Relaxed point defects in Cd2ZnSSe2 (Imm2)

Each is one defect in a periodic cell, named by the atoms that it adds and removes. Nearby atoms may have rearranged, and its site needn't be the most stable one. Unless it was free, the lattice is the bulk crystal's, which may come from another functional.

One S vacancy (Cd16S7Se16Zn8, charge +2), relaxed in r2SCAN:
47
Lattice="8.2365 0 -5.9028 -8.2365 0 -5.9028 0 12.5528 0" pbc="T T T"
Cd -0.001 4.294 -11.803
Cd 0.001 8.26 -11.804
Zn 0 0.001 -11.674
Se -2.043 4.293 -10.116
Se 2.041 4.293 -10.116
Se -2.04 8.263 -10.118
Se 2.042 8.262 -10.117
Zn -2.75 6.28 -9.049
Zn 2.75 6.278 -9.05
Cd -2.114 1.96 -8.854
Cd 2.113 1.959 -8.854
Cd -2.112 10.597 -8.854
Cd 2.113 10.596 -8.854
S -4.303 6.276 -7.411
S 4.301 6.277 -7.411
Se -0.001 1.935 -7.281
Se 0.001 10.616 -7.279
Se -4.119 1.925 -7.191
Se 4.118 1.924 -7.191
Se -4.118 10.631 -7.19
Se 4.118 10.63 -7.191
Cd -4.178 4.195 -5.944
Cd 4.175 4.195 -5.944
Cd -4.177 8.358 -5.945
Cd 4.176 8.359 -5.944
Zn 0 0 -5.782
Zn -4.105 0.002 -5.69
Zn 4.105 0 -5.69
Cd -0.002 3.764 -5.507
Cd 0 8.786 -5.507
S -6.186 0.001 -4.539
S -2.031 -0.001 -4.524
S 2.031 0.001 -4.524
S 6.186 0.002 -4.54
Se -2.15 4.303 -4.238
Se 2.146 4.305 -4.239
Se -2.149 8.249 -4.24
Se 2.148 8.25 -4.238
Cd -2.066 1.963 -2.914
Cd 2.065 1.966 -2.915
Cd -2.066 10.587 -2.915
Cd 2.066 10.59 -2.913
Zn -1.954 6.276 -2.809
Zn 1.952 6.277 -2.809
S -0.001 6.277 -1.562
Se 0 1.997 -1.285
Se -0.001 10.558 -1.284

One S vacancy (Cd16S7Se16Zn8, charge -2), relaxed in r2SCAN:
47
Lattice="8.2365 0 -5.9028 -8.2365 0 -5.9028 0 12.5528 0" pbc="T T T"
Zn -0.002 0.001 -11.667
Cd -0.029 4.314 -11.695
Cd 0.027 8.241 -11.696
Se -2.202 4.221 -10.189
Se 2.202 8.333 -10.191
Se 1.936 4.516 -9.898
Se -1.937 8.037 -9.898
Cd -2.089 1.957 -8.796
Cd 1.946 2.074 -8.798
Cd -1.947 10.479 -8.799
Cd 2.089 10.597 -8.798
Zn 2.101 6.643 -8.353
Zn -2.101 5.909 -8.348
S -4.308 6.192 -7.423
S 4.307 6.362 -7.423
Se 4.077 1.954 -7.2
Se -4.223 2.053 -7.189
Se 4.221 10.5 -7.189
Se -4.078 10.599 -7.2
Se -0.074 2.063 -7.116
Se 0.073 10.491 -7.116
Cd -0.53 4.847 -6.543
Cd 0.537 7.71 -6.544
Cd 3.956 4.315 -5.917
Cd -3.956 8.238 -5.917
Zn -4.132 0.044 -5.768
Zn -0.001 0.001 -5.798
Zn 4.132 12.509 -5.768
Cd -4.241 4.312 -5.686
Cd 4.241 8.242 -5.685
S 2.073 0.019 -4.509
S -6.189 0.054 -4.494
Se 1.752 4.402 -4.478
Se -1.754 8.153 -4.477
S -2.075 12.534 -4.508
S 6.187 12.501 -4.492
Se -2.047 4.275 -4.236
Se 2.047 8.28 -4.235
Cd 2.007 2.165 -3.078
Cd -2.01 10.387 -3.077
Cd -2.07 2.002 -2.927
Zn -1.991 6.304 -2.863
Zn 1.989 6.251 -2.862
Cd 2.07 10.553 -2.925
S -0.001 6.277 -1.523
Se 0.017 2.012 -1.277
Se -0.019 10.544 -1.278

One Se vacancy (Cd16S8Se15Zn8, charge +2), relaxed in r2SCAN:
47
Lattice="8.2365 0 -5.9028 -8.2365 0 -5.9028 0 12.5528 0" pbc="T T T"
Zn -0.002 12.526 -11.668
Se -2.039 4.358 -10.165
Se 2.031 4.36 -10.164
Se -2.038 8.241 -10.152
Se 2.034 8.24 -10.153
Cd -2.47 2.032 -9.194
Cd 2.466 2.03 -9.194
Cd -2.103 10.526 -8.867
Cd 2.099 10.524 -8.866
Zn -2.091 6.316 -8.673
Zn 2.089 6.317 -8.672
S -4.12 6.309 -7.474
S -0.002 6.304 -7.491
S 4.114 6.311 -7.47
Se -0.002 10.659 -7.258
Se -4.049 1.975 -7.158
Se 4.047 1.975 -7.154
Se -4.107 10.531 -7.198
Se 4.104 10.529 -7.199
Cd -4.13 4.341 -5.926
Cd 4.124 4.341 -5.925
Cd -0.002 8.355 -5.941
Cd -4.124 8.258 -5.845
Cd 4.118 8.26 -5.844
Zn -4.089 12.478 -5.798
Zn 4.087 12.476 -5.799
Cd -0.004 4.822 -5.518
Zn -0.002 12.112 -5.386
S -6.159 12.504 -4.561
S 6.156 12.507 -4.561
S -2.064 12.549 -4.486
S 2.062 12.549 -4.487
Se -2.034 8.234 -4.26
Se 2.029 8.234 -4.259
Se -2.129 4.257 -4.198
Se 2.123 4.256 -4.199
Cd -2.047 1.96 -2.858
Cd 2.044 1.96 -2.859
Cd -2.07 10.505 -2.911
Cd 2.068 10.505 -2.911
Zn -2.083 6.284 -2.784
Zn 2.075 6.283 -2.786
S -0.003 6.274 -1.608
Se -0.001 10.568 -1.293
Se -0.002 1.969 -1.243
Cd -0.004 4.306 -0.038
Cd -0.002 8.251 -0.017

One Se vacancy (Cd16S8Se15Zn8, charge -2), relaxed in r2SCAN:
47
Lattice="8.2365 0 -5.9028 -8.2365 0 -5.9028 0 12.5528 0" pbc="T T T"
Cd 0.026 4.257 -11.733
Zn 0.035 0.075 -11.57
S -1.936 0.245 -10.237
Se -2.142 4.305 -10.211
Se 2.074 8.233 -10.185
Se -2.1 8.321 -10.164
Se 1.985 4.075 -9.979
Cd 2.104 10.572 -8.862
Zn 1.983 6.196 -8.778
Zn -2.094 6.275 -8.769
Cd -2.019 10.669 -8.849
Cd -1.527 2.376 -8.297
Cd 1.39 1.507 -8.068
S -4.172 6.193 -7.491
S -0.06 6.302 -7.53
S 4.063 6.271 -7.496
Se 4.022 1.952 -7.258
Se -4.046 2 -7.246
Se 0.043 10.415 -7.204
Se -4.082 10.608 -7.155
Se 4.2 10.669 -7.19
Cd -0.249 3.943 -6.389
Zn 0.382 0.056 -6.138
Cd -4.103 8.233 -5.955
Cd 4.105 8.305 -5.969
Cd 4.022 4.234 -5.921
Cd -0.023 8.16 -5.856
Cd -4.237 4.22 -5.774
Zn -4.102 0.091 -5.694
Zn 4.296 0.13 -5.646
S -1.926 0.087 -4.661
S 2.195 12.538 -4.487
S -6.161 0.088 -4.446
Se 1.824 4.262 -4.443
Se -2.037 4.326 -4.299
Se 2.074 8.243 -4.238
Se -2.087 8.26 -4.21
Cd -2.122 2.019 -2.991
Cd 2.1 2.054 -2.979
Cd -2.021 10.676 -3.045
Zn 2.021 6.189 -2.882
Cd 2.09 10.56 -2.904
Zn -2.09 6.236 -2.786
S -0.003 6.253 -1.562
Se -0.009 1.983 -1.34
Se -0.01 10.638 -1.283
Cd -0.018 8.292 -0.012

One Se vacancy (Cd16S8Se15Zn8, charge +1, atomic moments summing to 0.5 μB), relaxed in r2SCAN:
47
Lattice="8.2365 0 -5.9028 -8.2365 0 -5.9028 0 12.5528 0" pbc="T T T"
Cd -0.002 8.245 -11.797
Zn -0.003 12.502 -11.675
Se -1.993 4.38 -10.165
Se 1.988 4.378 -10.167
Se -2.058 8.249 -10.155
Se 2.053 8.25 -10.156
Cd -2.785 2.035 -9.384
Cd 2.781 2.034 -9.384
Cd -2.086 10.529 -8.856
Cd 2.081 10.53 -8.856
Zn -2.086 6.317 -8.683
Zn 2.086 6.317 -8.687
S -4.113 6.306 -7.47
S 0.001 6.336 -7.5
S 4.109 6.306 -7.469
Se -4.101 10.558 -7.195
Se -0.002 10.633 -7.241
Se 4.097 10.558 -7.195
Se -4.035 1.993 -7.086
Se 4.031 1.993 -7.086
Cd -4.149 4.357 -5.878
Cd 4.144 4.357 -5.878
Cd -4.125 8.277 -5.876
Cd 4.121 8.278 -5.876
Cd -0.002 8.354 -5.91
Zn -4.119 12.497 -5.749
Zn 4.114 12.497 -5.748
Cd -0.002 4.88 -5.51
Zn -0.002 12.023 -5.316
S -6.204 12.465 -4.564
S 6.198 12.465 -4.563
S -2.067 12.526 -4.474
S 2.062 12.526 -4.473
Se -2.057 8.233 -4.256
Se 2.053 8.232 -4.256
Se -2.111 4.271 -4.191
Se 2.107 4.27 -4.191
Cd -2.115 1.952 -2.854
Cd 2.112 1.952 -2.854
Cd -2.075 10.501 -2.905
Cd 2.071 10.501 -2.904
Zn -2.084 6.282 -2.781
Zn 2.078 6.281 -2.781
S -0.003 6.287 -1.606
Se -0.002 1.936 -1.293
Se -0.002 10.539 -1.303
Cd -0.003 4.271 -0.08

One Se vacancy (Cd16S8Se15Zn8, charge -1, atomic moments summing to 0.5 μB), relaxed in r2SCAN:
47
Lattice="8.2365 0 -5.9028 -8.2365 0 -5.9028 0 12.5528 0" pbc="T T T"
Cd 0.022 4.267 -11.729
Zn 0.034 0.073 -11.581
S 2.048 0.134 -10.314
S -1.972 0.203 -10.269
Se 2.076 8.238 -10.161
Se -2.09 8.29 -10.154
Se -2.094 4.241 -10.131
Se 2.006 4.086 -9.995
Cd -2.058 10.634 -8.859
Cd 2.121 10.587 -8.877
Zn 2.017 6.196 -8.765
Zn -2.085 6.259 -8.747
Cd -1.516 2.167 -8.389
Cd 1.38 1.758 -8.175
S -4.169 6.207 -7.489
S 4.11 6.241 -7.5
S -0.036 6.264 -7.519
Se 3.969 1.952 -7.254
Se -3.991 1.996 -7.247
Se 0.036 10.506 -7.234
Se -4.119 10.625 -7.169
Se 4.195 10.649 -7.191
Cd -0.14 3.945 -6.325
Zn 0.15 0.026 -5.956
Cd -4.122 8.25 -5.954
Cd 4.123 8.279 -5.968
Cd 4.085 4.232 -5.888
Cd -0.005 8.201 -5.897
Cd 8.229 8.287 -5.9
Cd -4.218 4.234 -5.8
Zn -4.14 0.091 -5.706
Zn 4.241 0.096 -5.681
S -1.952 0.081 -4.629
S 2.105 0.036 -4.539
Se 1.88 4.267 -4.421
Se -2.006 4.301 -4.34
Se 2.075 8.248 -4.257
Se -2.073 8.259 -4.247
Cd -2.13 2.037 -2.962
Cd 2.117 2.062 -2.956
Cd -2.006 10.631 -3.013
Zn 2.019 6.206 -2.869
Cd 2.066 10.578 -2.949
Zn -2.05 6.241 -2.817
S 0.002 6.253 -1.557
Se -0.005 1.99 -1.335
Se 0.008 10.634 -1.271

One Se vacancy (Cd16S8Se15Zn8, charge -3, atomic moments summing to 0.5 μB), relaxed in r2SCAN:
47
Lattice="8.2365 0 -5.9028 -8.2365 0 -5.9028 0 12.5528 0" pbc="T T T"
Cd 0.015 4.251 -11.714
Zn 0.044 0.076 -11.56
S 2.056 0.131 -10.302
S -1.98 0.172 -10.294
Se -2.144 4.292 -10.186
Se 2.067 8.238 -10.187
Se -2.105 8.313 -10.163
Se 2.004 4.093 -9.984
Cd 2.08 10.592 -8.864
Zn 1.983 6.201 -8.77
Zn -2.085 6.266 -8.758
Cd -2.037 10.655 -8.831
Cd -1.575 2.195 -8.306
Cd 1.384 1.706 -7.962
S -4.154 6.209 -7.472
S -0.051 6.294 -7.528
S 4.078 6.269 -7.513
Se 4.071 1.968 -7.271
Se -4.098 1.993 -7.224
Se 0.028 10.431 -7.198
Se 4.181 10.644 -7.203
Se -4.103 10.608 -7.133
Cd -0.09 3.853 -6.514
Zn 0.332 0.117 -6.191
Cd 4.098 8.291 -5.963
Cd 4.034 4.24 -5.91
Cd -4.088 8.234 -5.934
Cd -0.021 8.166 -5.872
Cd 8.208 8.295 -5.917
Cd -4.212 4.223 -5.769
Zn -4.139 0.105 -5.671
Zn 4.251 0.113 -5.681
S -1.946 0.086 -4.669
S 2.168 12.537 -4.491
Se -1.959 4.325 -4.377
Se 1.859 4.289 -4.404
Se 2.068 8.233 -4.226
Se -2.07 8.268 -4.196
Cd -2.095 2.046 -3.013
Cd 2.088 2.058 -2.983
Cd -2.029 10.693 -3.038
Cd 2.094 10.567 -2.918
Zn -2.074 6.207 -2.82
Zn 2.028 6.174 -2.844
S -0.016 6.251 -1.547
Se -0.008 1.983 -1.33
Se -0.005 10.64 -1.285

One interstitial S atom (Cd16S9Se16Zn8, charge -2), loosely relaxed in r2SCAN:
49
Lattice="8.2365 0 -5.9028 -8.2365 0 -5.9028 0 12.5528 0" pbc="T T T"
Cd 0.025 4.288 -11.772
Cd 0.023 8.264 -11.772
Zn -0.185 0.001 -11.548
Se -2.023 4.29 -10.127
Se 2.073 4.303 -10.125
Se 2.073 8.25 -10.126
Se -2.024 8.263 -10.126
S 0.029 0.003 -9.315
Cd -1.862 1.841 -8.984
Cd 1.949 1.829 -9.032
Cd -1.861 10.713 -8.984
Cd 1.949 10.725 -9.035
Zn -1.998 6.277 -8.674
Zn 2.057 6.277 -8.648
S -4.017 6.277 -7.361
S 0.022 6.277 -7.378
S 4.083 6.277 -7.352
Se -3.889 2.024 -7.286
Se 3.953 2.031 -7.293
Se -3.889 10.529 -7.286
Se 3.952 10.521 -7.295
Se 0.049 2.162 -6.966
Se 0.049 10.395 -6.968
Zn -3.657 0 -5.893
Zn 3.713 -0.001 -5.927
Zn 0.033 0.002 -5.779
Cd -4.068 4.217 -5.838
Cd 4.109 4.212 -5.827
Cd -4.069 8.338 -5.838
Cd 4.109 8.34 -5.827
Cd 0.029 4.358 -5.67
Cd 0.028 8.197 -5.671
S -5.559 0.001 -4.789
S 5.595 0 -4.771
S -1.863 0 -4.424
S 1.941 0 -4.421
Se -2.08 4.311 -4.094
Se 2.127 4.305 -4.076
Se -2.081 8.241 -4.094
Se 2.127 8.246 -4.075
Cd 2.145 1.945 -2.811
Cd -2.087 1.96 -2.83
Cd -2.088 10.592 -2.831
Cd 2.145 10.607 -2.81
Zn -2.111 6.276 -2.673
Zn 2.168 6.275 -2.659
S 0.023 6.276 -1.538
Se 0.016 1.956 -1.221
Se 0.015 10.598 -1.22

One interstitial S atom (Cd16S9Se16Zn8, charge -1, atomic moments summing to 0.7 μB), relaxed in r2SCAN:
49
Lattice="8.2365 0 -5.9028 -8.2365 0 -5.9028 0 12.5528 0" pbc="T T T"
Cd -0.031 4.257 -11.78
Cd -0.031 8.295 -11.779
Se 2.046 4.33 -10.152
Se 2.045 8.225 -10.15
Se -2.022 4.31 -10.061
Se -2.022 8.241 -10.062
S 0.638 0.003 -9.826
Cd -1.933 1.926 -8.869
Cd 2.037 2.025 -8.873
Cd 2.036 10.532 -8.875
Cd -1.935 10.626 -8.869
Zn -2.018 6.276 -8.611
Zn 2.048 6.277 -8.648
S -4.112 6.277 -7.427
S 0.018 6.277 -7.378
S 4.074 6.277 -7.374
Se -4.054 1.994 -7.247
Se -4.056 10.559 -7.247
Se 0.014 2.078 -7.081
Se 4.068 2.078 -7.099
Se 0.014 10.476 -7.083
Se 4.067 10.476 -7.1
Zn -3.762 0 -5.898
Zn 7.826 0 -5.888
Cd -4.116 4.255 -5.882
Cd -4.117 8.298 -5.881
Zn 0.142 0 -5.796
Zn 3.917 0 -5.819
Cd -0.036 4.309 -5.751
Cd 4.127 4.302 -5.754
Cd -0.036 8.246 -5.752
Cd 4.126 8.251 -5.754
S 5.827 0 -4.554
S -1.775 0 -4.542
S 2.038 0 -4.456
Se -2.126 4.314 -4.161
Se -2.126 8.239 -4.161
Se 2.045 4.314 -4.137
Se 2.044 8.239 -4.137
S -4.85 0.002 -3.954
Cd -2.198 1.938 -2.957
Cd -2.198 10.614 -2.957
Cd 2.048 1.977 -2.886
Cd 2.047 10.575 -2.886
Zn -2.131 6.276 -2.708
Zn 2.04 6.276 -2.706
S -0.042 6.276 -1.521
Se -0.082 1.99 -1.334
Se -0.082 10.563 -1.333

One interstitial Se atom (Cd16S8Se17Zn8, charge -2), loosely relaxed in r2SCAN:
49
Lattice="8.2365 0 -5.9028 -8.2365 0 -5.9028 0 12.5528 0" pbc="T T T"
Cd 0 4.274 -11.786
Cd -0.006 8.279 -11.782
Se 2.069 4.327 -10.154
Se 2.065 8.228 -10.154
Se -2.016 4.298 -10.103
Se -2.019 8.259 -10.099
Se 0.043 0.009 -9.427
Cd 2.009 1.895 -9.035
Cd 2.007 10.665 -9.041
Cd -1.863 1.869 -8.942
Cd -1.861 10.691 -8.937
Zn -1.975 6.278 -8.646
Zn 2.063 6.277 -8.649
S -4.011 6.277 -7.372
S 0.047 6.277 -7.364
Se -3.904 2.014 -7.267
Se 3.996 2.064 -7.288
S 4.069 6.274 -7.329
Se -3.906 10.538 -7.267
Se 3.993 10.482 -7.287
Se 0.1 2.176 -6.96
Se 0.099 10.383 -6.968
Zn 3.669 12.548 -6.015
Cd -4.065 4.224 -5.852
Zn -3.585 12.551 -5.884
Zn 0.083 0.004 -5.804
Zn 7.59 0.002 -5.783
Cd 4.11 4.211 -5.792
Cd -4.068 8.329 -5.85
Cd 4.109 8.334 -5.79
Cd 0.047 4.361 -5.652
Cd 0.042 8.197 -5.659
S 5.469 12.55 -4.73
S -5.346 0.002 -4.593
S -1.782 12.549 -4.439
S 1.957 12.55 -4.435
Se -2.086 4.338 -4.11
Se -2.086 8.216 -4.112
Se 2.131 4.297 -4.043
Se 2.125 8.256 -4.046
Cd -2.084 1.976 -2.895
Cd -2.084 10.573 -2.888
Cd 2.142 1.919 -2.807
Cd 2.139 10.631 -2.804
Zn 2.16 6.278 -2.651
Zn -2.134 6.277 -2.649
S 0.006 6.278 -1.536
Se -0.011 1.949 -1.243
Se -0.01 10.603 -1.24

One interstitial Se atom (Cd16S8Se17Zn8, charge -1, atomic moments summing to 0.7 μB), loosely relaxed in r2SCAN:
49
Lattice="8.2365 0 -5.9028 -8.2365 0 -5.9028 0 12.5528 0" pbc="T T T"
Se 2.047 4.34 -10.163
Se 2.046 8.214 -10.163
Se -2.018 8.244 -10.051
Se -2.017 4.308 -10.049
Se 0.62 0.003 -9.84
Cd -1.914 1.913 -8.87
Cd -1.918 10.638 -8.868
Cd 2.081 2.071 -8.837
Cd 2.079 10.485 -8.839
Zn -2.002 6.277 -8.604
Zn 2.052 6.277 -8.647
S -4.102 6.276 -7.432
S 0.028 6.277 -7.37
S 4.073 6.277 -7.366
Se -4.053 1.989 -7.25
Se -4.056 10.565 -7.249
Se 0.028 2.098 -7.064
Se 4.092 2.092 -7.081
Se 0.027 10.457 -7.065
Se 4.091 10.461 -7.082
Zn 7.745 0 -5.994
Zn -3.787 0.001 -5.887
Cd -4.115 4.253 -5.895
Cd 8.197 4.25 -5.876
Cd -4.116 8.3 -5.895
Cd 8.197 8.302 -5.876
Zn 0.149 0 -5.807
Zn 3.894 0 -5.833
Cd -0.037 4.32 -5.729
Cd 4.127 4.315 -5.731
Cd -0.037 8.234 -5.73
Cd 4.126 8.239 -5.732
S -1.77 0 -4.567
S 5.799 -0.001 -4.572
S 2.034 0 -4.459
Se -2.139 4.324 -4.161
Se -2.139 8.229 -4.161
Se 2.046 4.32 -4.119
Se 2.045 8.233 -4.12
S -4.813 0.001 -3.91
Cd -2.219 1.936 -2.996
Cd -2.22 10.617 -2.996
Cd 2.052 1.975 -2.888
Cd 2.051 10.578 -2.888
Zn -2.135 6.277 -2.699
Zn 2.04 6.277 -2.682
S -0.048 6.276 -1.511
Se -0.102 2.011 -1.373
Se -0.103 10.542 -1.372

S in place of one Cd atom (Cd15S9Se16Zn8, charge +2), relaxed in r2SCAN:
48
Lattice="8.2365 0 -5.9028 -8.2365 0 -5.9028 0 12.5528 0" pbc="T T T"
Zn -0.002 12.514 -11.573
S -0.002 4.205 -11.505
Se -1.888 4.223 -10.186
Se 1.885 4.224 -10.187
Se -2.054 8.239 -10.218
Se 2.05 8.24 -10.218
Cd 2.031 1.817 -8.751
Cd -2.067 10.514 -8.848
Cd 2.064 10.515 -8.848
Cd -2.035 1.817 -8.749
Zn -1.987 6.403 -8.677
Zn 1.987 6.404 -8.677
S -4.064 6.262 -7.534
S 4.065 6.263 -7.535
S 0 6.281 -7.44
Se -4.134 1.959 -7.193
Se 4.132 1.959 -7.194
Se -4.107 10.579 -7.19
Se -0.002 10.59 -7.214
Se 4.104 10.58 -7.19
Se -0.002 2.012 -7.14
Cd -4.105 4.278 -5.988
Cd 4.103 4.278 -5.99
Cd -4.093 8.267 -5.924
Cd 0 8.319 -5.87
Cd 4.089 8.267 -5.924
Cd -0.002 4.311 -5.822
Zn -4.078 12.528 -5.725
Zn -0.001 12.539 -5.746
Zn 4.077 12.529 -5.724
S -2.03 0.033 -4.495
S 2.028 0.033 -4.496
S -6.157 12.523 -4.529
S 6.155 12.523 -4.528
Se -2.136 4.322 -4.25
Se 2.134 4.323 -4.25
Se -2.065 8.267 -4.244
Se 2.063 8.267 -4.242
Cd -2.068 2.033 -2.944
Cd 2.066 2.033 -2.944
Cd -2.072 10.569 -2.938
Cd 2.069 10.57 -2.937
Zn -2.067 6.307 -2.81
Zn 2.069 6.306 -2.809
S 0 6.307 -1.66
Se -0.001 10.639 -1.308
Se -0.002 2.056 -1.16
Cd -0.001 8.283 -0.064

S in place of one Cd atom (Cd15S9Se16Zn8, charge +1, atomic moments summing to 0.7 μB), relaxed in r2SCAN:
48
Lattice="8.2365 0 -5.9028 -8.2365 0 -5.9028 0 12.5528 0" pbc="T T T"
Zn -0.001 0.008 -11.719
S -0.001 4.395 -11.191
Se -2.032 8.23 -10.195
Se 2.03 8.229 -10.194
Se -1.924 4.247 -10.005
Se 1.922 4.247 -10.004
Cd -2.058 10.524 -8.877
Cd 2.056 10.524 -8.877
Cd -2.049 1.79 -8.735
Cd 2.047 1.79 -8.736
Zn -2.03 6.4 -8.624
Zn 2.029 6.4 -8.622
S -4.128 6.283 -7.511
S 4.127 6.283 -7.511
S -0.001 6.304 -7.415
Se -4.163 1.972 -7.201
Se 4.161 1.972 -7.201
Se -4.114 10.588 -7.226
Se -0.001 10.592 -7.231
Se 4.113 10.588 -7.226
Se -0.001 1.999 -7.133
Cd -4.17 4.289 -5.973
Cd 4.168 4.289 -5.973
Cd -4.134 8.293 -5.925
Cd -0.001 8.337 -5.861
Cd 4.132 8.292 -5.925
Cd -0.001 4.313 -5.821
Zn -4.108 12.535 -5.753
Zn 4.105 12.534 -5.752
Zn -0.002 12.528 -5.749
S -6.178 12.527 -4.557
S 6.176 12.527 -4.557
S -2.055 0.001 -4.534
S 2.052 0.002 -4.534
Se -2.161 4.308 -4.278
Se 2.159 4.309 -4.277
Se -2.092 8.277 -4.279
Se 2.09 8.277 -4.278
Cd -2.026 1.998 -2.971
Cd 2.025 1.999 -2.971
Zn -2.023 6.308 -2.852
Zn 2.021 6.308 -2.851
Cd -2.046 10.562 -2.949
Cd 2.045 10.563 -2.949
S -0.001 6.263 -1.707
Se -0.001 2.016 -1.29
Se -0.001 10.56 -1.297
Cd -0.001 8.178 -0.092

Se in place of one Cd atom (Cd15S8Se17Zn8, charge +1, atomic moments summing to 0.7 μB), relaxed in r2SCAN:
48
Lattice="8.2365 0 -5.9028 -8.2365 0 -5.9028 0 12.5528 0" pbc="T T T"
Zn 0 0 -11.664
Se -0.001 4.616 -11.331
Se -2.041 8.219 -10.177
Se 2.038 8.219 -10.178
Se -2.044 4.244 -10.035
Se 2.042 4.244 -10.035
Cd -2.054 10.521 -8.866
Cd 2.053 10.521 -8.865
Cd -2.05 1.814 -8.765
Cd 2.049 1.814 -8.765
Zn -2.049 6.346 -8.639
Zn 2.046 6.346 -8.64
S -4.126 6.284 -7.484
S 4.122 6.284 -7.483
S -0.001 6.284 -7.444
Se -4.148 1.964 -7.205
Se 0 1.995 -7.157
Se 4.147 1.964 -7.205
Se -4.113 10.583 -7.221
Se -0.001 10.581 -7.218
Se 4.112 10.583 -7.221
Cd -4.126 4.272 -5.966
Cd 4.124 4.271 -5.966
Cd -4.129 8.297 -5.908
Cd -0.001 8.304 -5.881
Cd 4.126 8.296 -5.908
Cd -0.001 4.304 -5.849
Zn -4.095 12.535 -5.754
Zn -0.001 12.535 -5.757
Zn 4.094 12.534 -5.753
S -6.165 12.517 -4.55
S 6.165 12.517 -4.55
S -2.048 0.006 -4.53
S 2.046 0.005 -4.53
Se -2.123 4.294 -4.268
Se 2.121 4.294 -4.268
Se -2.078 8.262 -4.267
Se 2.074 8.261 -4.266
Cd -2.055 10.561 -2.954
Cd 2.054 10.561 -2.953
Cd -2.021 1.99 -2.947
Cd 2.021 1.99 -2.948
Zn -2.08 6.287 -2.849
Zn 2.074 6.285 -2.847
S -0.003 6.309 -1.709
Se -0.001 10.589 -1.305
Se 0 2.014 -1.248
Cd -0.002 8.243 -0.061

Cd in place of one S atom (Cd17S7Se16Zn8, charge +2), relaxed in r2SCAN:
48
Lattice="8.2365 0 -5.9028 -8.2365 0 -5.9028 0 12.5528 0" pbc="T T T"
Zn 0.002 -0.001 -11.644
Se -2.025 4.294 -10.073
Se 2.024 4.297 -10.068
Se -2.024 8.257 -10.074
Se 2.024 8.253 -10.069
Zn -2.762 6.276 -8.982
Zn 2.767 6.275 -8.975
Cd -2.091 1.939 -8.801
Cd 2.094 1.94 -8.801
Cd -2.091 10.611 -8.802
Cd 2.095 10.611 -8.801
Cd -0.012 6.281 -7.89
S -4.339 6.275 -7.374
S 4.344 6.275 -7.37
Se -4.151 1.938 -7.189
Se 4.152 1.936 -7.189
Se 0.002 1.963 -7.214
Se -4.15 10.616 -7.188
Se 0.001 10.589 -7.213
Se 4.154 10.615 -7.187
Cd -4.173 4.192 -5.9
Cd 4.171 4.191 -5.901
Cd -4.171 8.36 -5.902
Cd 4.171 8.359 -5.901
Zn -4.119 0.001 -5.695
Zn 0.002 0.001 -5.735
Zn 4.122 0 -5.695
Cd 0 4.089 -5.731
Cd -0.001 8.46 -5.731
S -6.184 -0.001 -4.513
S 2.048 -0.001 -4.521
S -2.044 12.55 -4.522
S 6.187 12.551 -4.513
Se -2.112 4.308 -4.254
Se 2.113 4.309 -4.254
Se -2.112 8.243 -4.254
Se 2.112 8.241 -4.254
Cd -2.035 1.976 -2.941
Cd 2.038 1.977 -2.94
Cd -2.035 10.573 -2.939
Cd 2.038 10.573 -2.94
Zn -1.947 6.275 -2.82
Zn 1.95 6.276 -2.82
S 0.001 6.276 -1.551
Se 0.002 1.989 -1.27
Se 0.002 10.562 -1.269
Cd 0.001 4.283 -0.003
Cd 0.001 8.267 -0.002

Cd in place of one S atom (Cd17S7Se16Zn8, charge +4), relaxed in r2SCAN:
48
Lattice="8.2365 0 -5.9028 -8.2365 0 -5.9028 0 12.5528 0" pbc="T T T"
Zn 0.003 -0.001 -11.5
Se -1.979 4.329 -10.027
Se 1.98 4.33 -10.029
Se -1.975 8.223 -10.025
Se 1.981 8.221 -10.029
Cd 0.003 6.274 -9.933
Zn -2.963 6.277 -8.998
Zn 2.96 6.276 -8.991
Cd -2.108 1.922 -8.731
Cd 2.107 1.922 -8.731
Cd -2.106 10.631 -8.73
Cd 2.109 10.629 -8.732
S -4.391 6.275 -7.299
S 4.389 6.276 -7.294
Se -0.001 1.946 -7.195
Se 0.002 10.606 -7.197
Se -4.151 1.936 -7.124
Se 4.151 1.935 -7.124
Se -4.15 10.614 -7.124
Se 4.153 10.616 -7.125
Cd -4.147 4.189 -5.888
Cd 4.148 4.186 -5.885
Cd -4.146 8.362 -5.886
Cd 4.153 8.367 -5.883
Zn 0.003 12.551 -5.715
Zn -4.108 -0.001 -5.644
Zn 4.114 -0.001 -5.642
Cd -0.002 3.783 -5.437
Cd 0.002 8.768 -5.438
S -6.17 -0.001 -4.454
S -2.047 -0.001 -4.512
S 2.051 -0.001 -4.512
S 6.175 0 -4.454
Se -2.158 4.312 -4.165
Se 2.155 4.312 -4.167
Se -2.155 8.237 -4.166
Se 2.159 8.239 -4.166
Cd -2.107 1.94 -2.919
Cd 2.108 1.942 -2.919
Cd -2.106 10.608 -2.92
Cd 2.11 10.609 -2.919
Zn 1.919 6.275 -2.752
Zn -1.924 6.275 -2.749
S -0.001 6.275 -1.445
Se 0.001 1.82 -1.334
Se 0.001 10.732 -1.334
Cd -0.003 4.061 -0.214
Cd 0 8.488 -0.214
